Relaxed structures from a DFT study of the reaction Hf-O + HF → Hf-F + H-O of one molecule with one Hf-O bond in amorphous HfO2

They can include metastable forms, forms that only their symmetry keeps from distorting, and reference structures, such as a clean host or a free molecule. Many lattices were held, and may come from another functional. Learned potentials proposed many of the starting structures, and made any amorphous part.

A cell of the film after the reaction (1 F, 1 H, 36 Hf and 72 O atoms), relaxed in r2SCAN+rVV10:
110
Lattice="10.9357 -0.0286 -0.0295 -0.025 11.1974 -0.152 -0.031 -0.1551 10.9693" pbc="T T T"
Hf 2.21 6.077 -0.073
O 3.454 9.058 -0.003
O 4.349 6.321 0.098
Hf 10.393 8.082 0.131
O 10.284 0.871 0.295
O 7.739 0.682 0.448
Hf 8.136 5.606 0.486
Hf 5.112 8.147 1.016
O 9.288 4.047 1.07
O 2.822 4.521 1.145
O 2.176 0.147 1.188
O 1.246 7.337 1.157
O 4.235 2.436 1.304
Hf 4.845 4.43 1.268
O 5.513 10.311 1.274
Hf 5.98 1.197 1.406
O 6.658 6.803 1.363
Hf 2.001 9.243 1.518
Hf 2.266 2.217 1.605
O 9.524 6.873 1.572
Hf 9.079 10.87 1.572
O 0.54 3.344 1.802
O 6.475 3.126 1.94
O 10.712 9.314 1.982
O 3.464 7.952 2.259
O 8.164 9.333 2.632
O 7.639 0.678 2.859
O 8.089 5.242 2.85
Hf 10.207 4.407 2.953
O 5.101 5.185 3.105
O 5.65 8.418 3.055
O 5.177 0.726 3.312
O 10.05 0.316 3.425
Hf 9.676 8.003 3.397
Hf 6.418 10.256 3.357
O 2.004 1.521 3.528
Hf 6.672 6.658 3.484
O 2.29 9.774 3.549
Hf 7.15 3.634 3.715
O 9.073 3.027 3.854
O 10.632 6.224 3.951
Hf 3.785 8.366 4.24
Hf 0.803 11.01 4.209
O 0.797 4.05 4.419
O 8.104 7.444 4.593
O 2.76 6.523 4.689
O 10.699 9.146 4.722
O 4.137 3.117 4.789
Hf 8.78 1.161 4.886
O 6.88 2.214 5.087
O 6.583 5.036 5.074
O 5.29 7.101 5.055
O 4.935 10.037 5.092
O 7.251 10.908 5.098
Hf 5.014 1.348 5.157
Hf 4.297 5.197 5.191
O 0.195 1.602 5.298
Hf 1.997 2.622 5.295
Hf 1.009 5.787 5.504
O 3.168 0.877 5.912
O 2.944 8.684 6.128
O 9.488 10.989 6.206
O 2.605 4.478 6.259
O 1.082 10.799 6.294
O 9.11 2.372 6.614
O 0.24 7.288 6.639
Hf 6.8 6.39 6.668
H 2.47 8.023 6.654
Hf 10.652 9.274 6.822
Hf 6.375 10.177 6.782
O 4.908 5.625 7.047
O 7.04 8.351 7.034
Hf 2.974 10.518 7.069
O 5.522 0.959 7.192
O 8.538 5.452 7.197
Hf 10.731 1.242 7.27
O 1.552 2.318 7.399
O 0.383 4.899 7.382
F 1.49 9.148 8.015
O 4.718 9.766 7.954
Hf 8.429 3.523 8.12
O 6.434 3.874 8.077
O 9.447 8.273 8.112
Hf 2.089 4.075 8.304
Hf 10.151 6.297 8.27
O 7.468 10.412 8.5
O 10.601 10.898 8.555
O 6.56 6.598 8.739
Hf 5.587 2.142 8.777
O 9.998 2.135 9.023
O 4.005 3.414 8.958
O 2.996 5.806 8.952
O 7.552 1.92 9.145
Hf 5.048 5.327 9.113
O 2.846 -0.077 9.154
Hf 7.633 8.385 9.169
O 9.312 4.543 9.629
Hf 8.769 0.376 9.743
O 0.451 6.808 9.781
Hf 4.533 10.187 9.938
O 1.078 4.369 10.048
O 8.735 6.918 10.124
O 5.927 8.706 10.206
Hf 1.117 0.014 10.311
O 5.271 0.866 10.346
O 1.507 1.991 10.655
O 6.244 4.478 10.713
O 0.835 9.36 10.713
O 8.918 9.503 10.658
Hf 10.636 3.073 10.776

A cell of the film with the gas or its products, at a minimum along the reaction's path (1 F, 1 H, 36 Hf and 72 O atoms), relaxed in r2SCAN+rVV10:
110
Lattice="10.9357 -0.0286 -0.0295 -0.025 11.1974 -0.152 -0.031 -0.1551 10.9693" pbc="T T T"
Hf 2.202 6.063 -0.045
O 3.435 9.033 0.01
O 4.33 6.297 0.121
Hf 10.38 8.062 0.183
O 10.257 0.865 0.312
O 7.706 0.632 0.464
Hf 8.094 5.596 0.528
O 9.269 4.04 1.071
Hf 5.082 8.15 1.052
O 2.171 0.137 1.179
O 2.801 4.495 1.16
O 1.235 7.316 1.185
O 4.213 2.412 1.312
Hf 4.827 4.4 1.272
O 5.509 10.276 1.306
Hf 5.954 1.164 1.417
O 6.636 6.799 1.385
Hf 1.99 9.236 1.54
Hf 2.242 2.196 1.615
O 9.528 6.835 1.624
Hf 9.065 10.85 1.59
O 0.513 3.329 1.815
O 6.467 3.096 1.918
O 10.687 9.286 2.021
O 3.443 7.965 2.294
O 8.152 9.309 2.654
O 8.061 5.229 2.85
O 7.627 0.662 2.87
Hf 10.178 4.408 2.959
O 5.123 5.119 3.119
O 5.639 8.397 3.082
O 5.157 0.709 3.317
O 10.031 0.294 3.445
Hf 9.644 7.992 3.433
Hf 6.394 10.23 3.367
O 1.964 1.499 3.533
Hf 6.639 6.648 3.505
O 2.242 9.794 3.533
Hf 7.106 3.623 3.706
O 9.045 3.03 3.85
O 10.6 6.209 4.035
Hf 0.778 10.994 4.239
Hf 3.727 8.36 4.335
O 0.805 4.025 4.409
O 2.769 6.419 4.635
O 8.076 7.413 4.628
O 4.117 3.074 4.806
O 10.627 9.133 4.796
Hf 8.749 1.167 4.881
O 6.855 2.203 5.074
O 6.571 5.016 5.094
O 5.264 7.076 5.075
O 4.955 10.036 5.101
O 7.245 10.902 5.099
Hf 4.994 1.299 5.173
Hf 4.304 5.156 5.208
O 0.157 1.606 5.31
Hf 1.998 2.574 5.31
Hf 1.056 5.72 5.475
O 3.136 0.818 5.903
O 2.789 8.703 6.034
O 2.604 4.434 6.278
O 1.01 10.832 6.34
O 9.419 11.009 6.254
O 9.075 2.381 6.618
Hf 6.792 6.383 6.676
O 0.459 7.34 6.738
Hf 6.373 10.174 6.789
Hf 10.545 9.36 6.869
Hf 2.928 10.369 7.009
O 4.9 5.61 7.067
H 1.32 7.613 7.142
O 7.011 8.342 7.052
O 5.543 0.96 7.196
O 8.525 5.418 7.198
Hf 10.704 1.264 7.284
O 1.526 2.317 7.415
O 0.383 4.931 7.387
O 4.71 9.75 7.936
Hf 8.377 3.496 8.128
O 6.392 3.847 8.096
O 9.412 8.153 8.057
F 1.385 9.162 8.078
Hf 2.078 4.064 8.327
Hf 10.094 6.203 8.383
O 7.475 10.385 8.513
O 10.544 10.894 8.567
Hf 5.547 2.114 8.796
O 6.569 6.569 8.753
O 9.957 2.134 9.037
O 3.979 3.405 8.997
O 2.977 5.797 8.97
O 2.793 11.043 9.008
Hf 5.034 5.32 9.126
O 7.512 1.908 9.183
Hf 7.612 8.371 9.193
O 9.302 4.543 9.614
Hf 8.743 0.37 9.767
O 0.442 6.814 9.806
Hf 4.489 10.157 9.911
O 1.048 4.363 10.059
O 8.721 6.904 10.171
O 5.903 8.681 10.211
Hf 1.119 -0.014 10.307
O 5.238 0.826 10.356
O 1.481 1.973 10.658
O 6.236 4.477 10.728
O 8.911 9.474 10.664
Hf 10.62 3.048 10.794
O 0.797 9.352 10.75

A cell of the film after the reaction (1 F, 1 H, 36 Hf and 72 O atoms), relaxed in r2SCAN+rVV10:
110
Lattice="10.9357 -0.0286 -0.0295 -0.025 11.1974 -0.152 -0.031 -0.1551 10.9693" pbc="T T T"
Hf 2.211 6.065 -0.007
O 3.47 9.03 0.016
Hf 10.391 8.098 0.119
O 4.359 6.292 0.169
O 10.271 0.866 0.322
O 7.718 0.681 0.482
Hf 8.116 5.611 0.553
O 9.308 4.062 1.073
Hf 5.124 8.155 1.07
O 2.2 0.148 1.163
O 2.827 4.5 1.208
O 1.233 7.349 1.188
O 4.242 2.42 1.291
Hf 4.859 4.411 1.307
Hf 5.953 1.157 1.424
O 6.661 6.794 1.432
O 5.566 10.266 1.373
Hf 2.013 9.254 1.516
Hf 2.271 2.208 1.61
O 9.506 6.907 1.573
Hf 9.076 10.88 1.604
O 0.537 3.331 1.827
O 6.481 3.086 1.95
O 10.705 9.337 1.96
O 3.467 7.966 2.277
O 8.179 9.326 2.687
O 7.639 0.666 2.9
O 8.11 5.221 2.872
Hf 10.203 4.39 2.973
O 5.674 8.379 3.118
O 5.189 5.116 3.157
O 5.162 0.717 3.338
Hf 9.725 8.033 3.342
Hf 6.403 10.231 3.375
O 10.061 0.312 3.456
O 1.985 1.56 3.533
O 2.286 9.829 3.491
Hf 6.715 6.653 3.553
Hf 7.122 3.619 3.734
O 9.057 3.016 3.874
O 10.718 6.232 3.865
Hf 0.825 11.019 4.244
Hf 3.741 8.331 4.293
O 0.77 4.074 4.512
O 2.823 6.389 4.574
O 8.223 7.386 4.63
O 10.7 9.186 4.724
O 4.136 3.067 4.847
Hf 8.756 1.16 4.896
O 6.856 2.204 5.104
O 6.619 5.024 5.131
O 5.313 7.083 5.119
O 4.914 10.02 5.14
O 7.211 10.917 5.127
Hf 4.994 1.279 5.2
Hf 4.33 5.147 5.221
O 0.184 1.602 5.329
Hf 2.006 2.605 5.335
Hf 1.073 5.811 5.462
H 9.7 7.03 5.808
O 3.106 0.791 5.89
O 2.671 8.634 5.913
O 2.621 4.466 6.269
O 10.535 7.14 6.332
O 9.415 10.997 6.265
O 1.002 10.815 6.373
O 9.094 2.38 6.636
Hf 6.756 6.375 6.731
Hf 10.533 9.324 6.828
Hf 6.372 10.143 6.801
Hf 2.92 10.264 6.925
O 4.887 5.591 7.099
O 7.137 8.336 7.052
O 5.513 0.918 7.232
O 8.494 5.412 7.243
Hf 10.72 1.25 7.299
O 1.501 2.382 7.427
O 0.526 5.146 7.427
F 1.29 8.903 7.907
O 4.693 9.632 7.889
Hf 8.375 3.481 8.149
O 6.39 3.842 8.13
Hf 2.114 4.124 8.327
O 9.513 8.265 8.277
Hf 10.067 6.238 8.396
O 7.437 10.398 8.536
O 10.565 10.893 8.58
Hf 5.542 2.096 8.814
O 6.526 6.613 8.779
O 2.737 10.921 8.927
O 3.989 3.402 9.014
O 3.019 5.818 9.034
O 9.955 2.119 9.054
O 7.506 1.893 9.189
Hf 5.046 5.311 9.174
Hf 7.625 8.388 9.213
O 9.34 4.532 9.601
Hf 8.75 0.363 9.779
O 0.443 6.764 9.834
Hf 4.467 10.116 9.842
O 1.093 4.353 10.076
O 8.697 6.888 10.163
O 5.919 8.71 10.242
Hf 1.121 0.001 10.295
O 5.211 0.773 10.351
O 1.501 1.975 10.655
O 0.843 9.351 10.7
O 8.888 9.504 10.702
Hf 10.645 3.056 10.79
O 6.265 4.484 10.759

A cell of the film after the reaction (1 F, 1 H, 36 Hf and 72 O atoms), relaxed in r2SCAN+rVV10:
110
Lattice="10.9357 -0.0286 -0.0295 -0.025 11.1974 -0.152 -0.031 -0.1551 10.9693" pbc="T T T"
Hf 2.255 6.078 -0.055
O 3.458 8.98 0.014
Hf 10.429 8.068 0.109
O 4.348 6.334 0.169
O 10.331 0.781 0.283
O 7.788 0.615 0.395
Hf 8.125 5.674 0.574
O 9.282 4.072 1.028
O 2.23 0.146 1.117
O 4.253 2.429 1.143
Hf 5.135 8.206 1.102
O 2.834 4.497 1.161
O 1.269 7.326 1.156
Hf 5.995 1.216 1.255
Hf 4.861 4.442 1.305
O 5.636 10.304 1.36
Hf 2.282 2.255 1.51
O 6.749 6.981 1.458
Hf 2.017 9.248 1.505
O 9.587 6.886 1.59
Hf 9.164 10.89 1.591
O 0.545 3.401 1.727
O 10.727 9.316 1.925
O 6.385 3.12 2.06
O 3.473 7.999 2.308
O 8.208 9.379 2.655
O 8.09 5.263 2.833
O 7.744 0.74 2.864
Hf 10.243 4.466 2.914
O 5.068 5.281 3.104
O 5.653 8.472 3.171
O 5.243 0.808 3.272
Hf 6.451 10.311 3.309
O 10.164 0.327 3.433
O 1.937 1.648 3.415
Hf 9.698 8.037 3.371
Hf 6.675 6.701 3.519
O 2.322 9.852 3.476
Hf 7.208 3.629 3.739
O 9.137 3.058 3.834
O 10.672 6.279 3.943
Hf 3.732 8.386 4.331
Hf 0.947 11.075 4.253
O 0.797 4.119 4.407
O 2.797 6.504 4.644
O 8.151 7.455 4.59
O 10.701 9.234 4.678
Hf 8.848 1.184 4.833
O 4.145 3.131 4.798
O 6.606 5.056 5.045
Hf 5.023 1.345 5.126
O 5.301 7.128 5.145
O 7.213 10.991 5.114
O 6.9 2.253 5.161
Hf 2.004 2.695 5.229
Hf 4.32 5.205 5.19
O 4.875 10.129 5.15
O 0.239 1.601 5.337
Hf 1.05 5.881 5.503
O 3.015 0.831 5.566
O 2.715 8.788 6.01
O 2.62 4.519 6.24
O 9.437 11.039 6.24
O 1.082 10.75 6.446
O 9.217 2.43 6.571
Hf 6.807 6.405 6.638
O 0.193 7.355 6.634
Hf 10.54 9.315 6.72
Hf 6.389 10.119 6.76
Hf 3.163 10.493 6.775
O 7.162 8.348 6.972
O 5.001 5.48 7.061
O 5.207 0.846 7.22
O 8.542 5.43 7.161
Hf 10.799 1.251 7.298
O 1.604 2.342 7.39
O 0.436 4.963 7.362
H 7.745 1.227 7.513
O 4.741 9.509 7.794
Hf 8.461 3.564 8.063
O 9.477 8.297 8.151
O 6.492 3.799 8.345
Hf 2.128 4.124 8.277
Hf 10.173 6.317 8.265
O 7.558 1.535 8.417
O 7.428 10.31 8.524
O 10.636 10.83 8.541
O 6.562 6.62 8.683
O 2.692 10.761 8.792
Hf 5.49 2.05 8.869
O 4.013 3.389 8.979
O 3.073 5.806 8.974
O 9.88 2.062 9.06
Hf 5.111 5.321 9.161
Hf 7.637 8.341 9.179
O 9.424 4.524 9.526
Hf 8.832 0.213 9.733
Hf 4.43 9.951 9.716
O 0.5 6.81 9.75
O 1.124 4.374 10.028
O 8.76 6.879 10.126
O 5.085 0.568 10.248
O 5.929 8.649 10.231
Hf 1.18 -0.021 10.277
O 1.487 1.977 10.564
F 6.541 2.408 10.578
O 8.957 9.469 10.63
Hf 10.636 3.11 10.724
O 0.875 9.321 10.654
O 6.302 4.773 10.851

A cell of the film after the reaction (1 F, 1 H, 36 Hf and 72 O atoms), relaxed in r2SCAN+rVV10:
110
Lattice="10.9357 -0.0286 -0.0295 -0.025 11.1974 -0.152 -0.031 -0.1551 10.9693" pbc="T T T"
Hf 2.22 6.001 -0.03
Hf 10.431 8.07 0.048
O 3.509 8.956 -0.005
O 4.368 6.24 0.158
O 10.344 0.866 0.26
O 7.787 0.705 0.437
Hf 8.157 5.566 0.501
O 2.269 0.113 1.101
O 1.261 7.317 1.133
Hf 5.145 8.092 1.076
O 9.245 3.991 1.155
O 2.859 4.427 1.175
O 4.283 2.365 1.298
Hf 4.894 4.373 1.323
O 5.627 10.219 1.291
Hf 5.988 1.104 1.401
Hf 2.29 2.225 1.548
O 6.704 6.757 1.459
O 9.585 6.825 1.52
Hf 2.068 9.216 1.48
Hf 9.206 10.952 1.529
O 0.551 3.377 1.788
O 10.789 9.3 1.907
O 6.475 3.05 2.022
O 8.243 9.309 2.165
O 3.469 7.926 2.288
O 7.76 0.64 2.877
Hf 10.224 4.428 2.988
O 8.131 5.27 2.979
O 5.146 5.225 3.123
O 5.632 8.367 3.115
Hf 9.784 8.085 3.205
O 5.267 0.55 3.298
Hf 6.672 10.096 3.261
O 1.927 1.563 3.437
O 10.14 0.23 3.464
O 2.334 9.785 3.483
Hf 6.676 6.62 3.605
Hf 7.191 3.588 3.763
O 9.118 3 3.895
O 10.668 6.306 3.924
Hf 3.723 8.32 4.341
O 7.928 8.479 4.267
Hf 0.951 11.02 4.266
O 0.772 4.076 4.455
O 2.802 6.429 4.628
O 10.755 9.128 4.658
O 4.122 3.024 4.79
Hf 8.803 1.12 4.879
Hf 5.031 1.202 5.101
O 6.88 2.142 5.082
O 5.33 7.047 5.147
O 7.144 10.919 5.1
O 6.422 4.818 5.173
Hf 4.298 5.106 5.229
F 8.14 6.453 5.22
H 7.918 8.325 5.235
O 0.228 1.55 5.338
Hf 2.011 2.62 5.266
O 4.8 10.019 5.292
Hf 1.054 5.833 5.507
O 3.026 0.753 5.615
O 2.697 8.67 6.054
O 9.462 10.912 6.182
O 2.593 4.438 6.27
O 1.11 10.687 6.457
O 9.125 2.289 6.634
O 0.171 7.273 6.639
Hf 10.585 9.255 6.71
Hf 6.762 6.175 6.785
Hf 6.389 10.059 6.78
Hf 3.184 10.378 6.813
O 7.116 8.221 6.951
O 4.835 5.525 7.122
O 5.304 0.831 7.202
Hf 10.783 1.181 7.287
O 1.596 2.266 7.397
O 0.416 4.896 7.389
O 8.532 5.317 7.385
O 4.785 9.548 7.933
O 6.423 3.806 8.127
O 9.471 8.257 8.111
Hf 8.434 3.405 8.182
Hf 10.159 6.271 8.25
Hf 2.072 4.03 8.329
O 7.456 10.331 8.477
O 10.644 10.808 8.538
Hf 5.54 2.045 8.762
O 6.518 6.551 8.801
O 2.782 10.801 8.856
O 10.002 2.058 9.027
O 3.991 3.34 9.009
O 2.994 5.733 9.022
O 7.508 1.768 9.067
Hf 5.026 5.246 9.183
Hf 7.645 8.322 9.164
Hf 8.793 0.277 9.715
O 9.283 4.415 9.74
O 0.483 6.771 9.749
Hf 4.535 10.053 9.861
O 1.052 4.329 10.076
O 8.76 6.864 10.1
Hf 1.21 -0.018 10.247
O 5.974 8.636 10.239
O 5.236 0.746 10.324
O 8.995 9.513 10.539
O 1.529 1.967 10.604
O 0.898 9.32 10.639
Hf 10.6 3.027 10.816
O 6.274 4.427 10.775

A cell of the film after the reaction (1 F, 1 H, 36 Hf and 72 O atoms), relaxed in r2SCAN+rVV10:
110
Lattice="10.5653 0.1429 -0.1577 0.1421 10.8623 -0.1032 -0.16 -0.1012 11.0849" pbc="T T T"
O 1.95 2.621 -0.045
O 4.565 1.261 0.079
O 4.379 3.842 0.116
Hf 7.585 8.889 0.112
Hf 10.635 6.365 0.302
Hf 1.529 9.332 0.348
Hf 5.57 5.85 0.408
O 8.537 10.723 0.363
O 6.936 2.359 0.48
O 0.366 0.25 0.694
O 10.368 4.306 0.915
Hf 8.422 3.672 1.209
Hf 2.519 4.17 1.244
O 6.23 7.65 1.212
Hf 4.343 10.574 1.337
O 3.9 5.848 1.537
O 0.435 8.141 1.469
Hf 5.265 2.68 1.644
O 6.323 10.237 1.572
O 6.444 4.548 1.939
O 9.233 1.991 1.996
O 2.318 10.263 2.022
O 9.599 6.305 2.055
O 8.312 8.972 2.19
Hf 7.909 0.39 2.341
O 3.832 1.464 2.437
O 1.63 5.521 2.434
H 4.997 6.918 2.381
Hf 0.532 0.983 2.553
O 1.38 2.89 2.773
F 2.84 7.742 2.944
O 6.55 1.865 3.039
O 3.952 3.839 2.959
Hf 9.901 7.993 3.077
O 4.555 9.463 3.103
O 8.611 4.248 3.183
Hf 6.404 8.656 3.22
O 5.296 6.764 3.3
O 9.818 10.835 3.319
Hf 0.073 4.58 3.423
Hf 3.394 5.885 3.665
O 7.766 7.092 3.832
Hf 6.898 5.222 3.916
Hf 2.814 9.782 4.134
O 7.268 10.472 4.136
O 1.716 0.744 4.16
Hf 2.983 2.395 4.226
O 1.051 8.83 4.28
O 0.178 6.271 4.534
O 4.193 0.598 4.79
O 2.303 4.417 4.848
Hf 6.239 1.473 5.022
O 10.432 3.647 5.051
O 9.475 8.451 5.105
O 6.795 3.522 5.24
O 5.094 5.45 5.206
O 3.023 7.284 5.332
O 5.998 8.151 5.325
Hf 9.181 10.538 5.301
O 8.229 5.441 5.617
O 8.179 1.549 5.731
O 4.605 2.703 5.785
Hf 1.046 7.497 5.855
Hf 7.834 7.467 5.941
Hf 8.746 3.53 6.147
O 2.256 2.145 6.33
O 2.763 10.131 6.288
O -0.087 0.336 6.559
Hf 1.344 3.912 6.644
Hf 4.632 7.222 6.602
O 8.005 9.512 6.68
Hf 3.817 0.898 6.781
O 5.816 0.618 6.942
Hf 5.475 4.247 6.865
O 1.213 5.932 7.263
O 6.381 6.28 7.356
O 0.566 8.717 7.385
O 3.902 5.311 7.505
O 10.171 3.679 7.587
O 8.877 7.072 7.703
O 5.347 8.844 7.746
Hf 1.3 10.667 7.801
O 7.404 3.977 7.948
Hf 6.852 10.187 8.127
O 3.212 7.709 8.167
O 5.043 2.848 8.613
O 2.976 0.664 8.655
O 2.109 3.726 8.661
Hf 10.06 8.221 8.828
O 7.623 1.05 8.9
Hf 2.458 5.9 8.951
Hf 7.776 5.924 8.994
O 0.275 1.356 9.076
O 8.577 9.556 9.227
Hf 6.884 2.735 9.57
Hf 4.614 8.275 9.567
O 0.516 9.817 9.595
O 9.673 5.269 9.653
Hf 3.387 2.284 9.832
Hf 0.204 3.349 9.796
O 6.436 7.186 9.893
Hf 9.378 0.535 10.041
O 6.02 9.735 10.022
O 4.067 6.36 10.119
O 1.065 7.383 10.104
O 8.976 2.629 10.344
O 7.064 4.665 10.549
O 8.912 7.412 10.535
O 1.562 5.055 10.719
O 3.372 9.236 10.935

A cell of the film after the reaction (1 F, 1 H, 36 Hf and 72 O atoms), relaxed in r2SCAN+rVV10:
110
Lattice="10.9357 -0.0286 -0.0295 -0.025 11.1974 -0.152 -0.031 -0.1551 10.9693" pbc="T T T"
Hf 2.112 5.924 -0.069
Hf 10.462 8.153 0.044
O 3.597 9.124 0.086
O 10.324 0.851 0.275
O 7.776 0.742 0.476
Hf 8.303 5.782 0.646
O 4.201 6.339 0.595
O 9.353 4.124 1.038
O 1.333 7.322 1.134
Hf 5.287 8.364 1.137
O 2.142 0.103 1.151
O 2.717 4.37 1.234
Hf 4.732 4.234 1.252
Hf 5.994 1.183 1.437
O 5.745 10.327 1.443
H 3.802 6.719 1.468
O 6.809 7.024 1.459
Hf 2.058 9.228 1.503
Hf 2.209 2.152 1.593
O 4.201 2.287 1.55
O 9.654 6.984 1.554
Hf 9.147 10.913 1.59
O 6.524 3.155 1.801
O 0.478 3.254 1.783
O 10.776 9.347 1.89
O 3.555 7.983 2.314
O 8.245 9.407 2.704
O 8.155 5.298 2.836
O 7.719 0.748 2.912
Hf 10.247 4.403 2.957
O 5.23 5.138 3.083
O 5.703 8.5 3.198
O 10.142 0.319 3.434
O 5.255 0.751 3.399
Hf 9.728 8.056 3.373
O 1.911 1.547 3.489
Hf 6.7 6.707 3.519
O 2.342 9.818 3.49
Hf 6.5 10.312 3.452
Hf 7.127 3.684 3.642
O 9.066 3.067 3.83
O 10.683 6.266 3.892
Hf 0.908 11.031 4.256
O 0.782 4.087 4.415
Hf 3.758 8.399 4.366
O 2.814 6.51 4.577
O 8.175 7.469 4.59
O 10.756 9.187 4.671
Hf 8.831 1.225 4.843
O 4.115 3.133 4.755
O 6.875 2.331 5.083
O 6.663 5.076 5.053
Hf 4.326 5.196 5.13
O 5.315 7.12 5.089
Hf 5.043 1.41 5.226
Hf 1.995 2.663 5.25
O 4.926 10.088 5.211
O 7.234 11.069 5.185
O 0.208 1.568 5.326
Hf 1.051 5.896 5.46
O 3.066 0.849 5.664
O 2.768 8.753 6.062
O 2.585 4.562 6.157
O 9.476 10.962 6.177
O 1.115 10.71 6.466
O 9.152 2.359 6.599
Hf 6.834 6.436 6.633
O 0.166 7.338 6.615
Hf 10.547 9.3 6.742
Hf 6.437 10.192 6.82
Hf 3.203 10.478 6.814
O 4.958 5.594 6.983
O 7.228 8.386 6.988
O 8.53 5.446 7.213
O 5.305 0.821 7.263
Hf 10.757 1.192 7.282
O 1.498 2.341 7.344
O 0.441 4.971 7.312
O 4.791 9.543 7.87
O 3.975 3.279 8.043
Hf 8.447 3.464 8.12
O 6.481 3.849 8.153
Hf 2.132 4.073 8.167
Hf 10.157 6.269 8.246
O 9.553 8.302 8.232
O 7.458 10.381 8.553
O 10.614 10.82 8.55
O 6.494 6.66 8.673
O 2.764 10.842 8.837
Hf 5.457 2.157 8.874
O 9.959 2.053 9.023
Hf 5.124 5.163 8.957
O 7.492 1.834 9.052
O 3.139 5.665 9.14
Hf 7.655 8.354 9.157
O 9.413 4.496 9.55
Hf 8.758 0.357 9.761
O 0.484 6.713 9.784
Hf 4.519 10.103 9.763
O 1.103 4.251 9.966
O 8.778 6.916 10.11
Hf 1.159 -0.019 10.25
O 4.872 3.529 10.303
O 6.004 8.749 10.262
O 5.196 0.734 10.39
O 1.543 1.938 10.591
O 0.983 9.281 10.581
Hf 10.638 3.027 10.739
F 6.532 5.07 10.72
O 8.948 9.522 10.687
